Relaxed point defects in Na4Cu2PSb (Amm2)

Each is one defect in a periodic cell, named by the atoms that it adds and removes. Nearby atoms may have rearranged, and its site needn't be the most stable one. Unless it was free, the lattice is the bulk crystal's, which may come from another functional.

One Cu vacancy (Cu15Na32P8Sb8, net moment 1 μB), relaxed in r2SCAN:
63
Lattice="0 8.9913 -7.3307 0 -8.9913 -7.3307 -10.6409 0 7.3307" pbc="T T T"
P -0.071 0 -12.782
Sb -2.624 0 -9.376
P -0.003 -4.506 -9.14
P -0.003 4.506 -9.14
Na -2.648 -2.994 -8.567
Na -2.648 2.994 -8.567
Cu -6.425 0 -7.338
Cu -1.272 0 -7.257
Cu -3.9 0 -7.217
Na -0.02 -6.189 -6.491
Na -5.306 -2.856 -6.456
Na -5.306 2.856 -6.456
Na -0.02 6.189 -6.491
Sb -2.659 -4.494 -5.707
Sb -2.659 4.494 -5.707
P -5.256 0 -5.464
Na -8.022 -1.458 -5.021
Na -8.022 1.458 -5.021
Na -2.691 -7.477 -4.875
Na -2.631 -1.512 -4.867
Na -2.631 1.512 -4.867
Na -2.691 7.477 -4.875
Cu -9.345 -4.502 -3.6
Cu -6.619 -4.496 -3.606
Cu -4.022 -4.499 -3.604
Cu -1.302 -4.485 -3.6
Cu -9.345 4.502 -3.6
Cu -6.619 4.496 -3.606
Cu -4.022 4.499 -3.604
Cu -1.302 4.485 -3.6
Na -5.343 -7.374 -2.754
Na -10.624 -1.65 -2.841
Na -5.334 -1.642 -2.822
Na -5.334 1.642 -2.822
Na -10.624 1.65 -2.841
Na -5.343 7.374 -2.754
Sb -7.981 0 -2.062
Sb -2.661 0 -2.009
P -5.32 -4.498 -1.813
P -5.32 4.498 -1.813
Na -7.963 -5.973 -1.245
Na -7.985 -2.984 -1.238
Na -2.679 -2.998 -1.232
Na -7.985 2.984 -1.238
Na -2.679 2.998 -1.232
Na -7.963 5.973 -1.245
Cu -9.324 0 0.064
Cu -6.645 0 0.066
Cu -4.055 0 0.079
Cu -1.383 0 0.155
Na -10.631 -2.874 0.873
Na -5.338 -2.862 0.877
Na -10.631 2.874 0.873
Na -5.338 2.862 0.877
Sb -7.988 -4.51 1.626
Sb -7.988 4.51 1.626
P -10.616 0 1.867
P -5.358 0 1.869
Na -7.982 -1.502 2.499
Na -7.982 1.502 2.499
Na -10.63 -1.635 4.555
Na -10.63 1.635 4.555
Sb -8.041 0 5.469
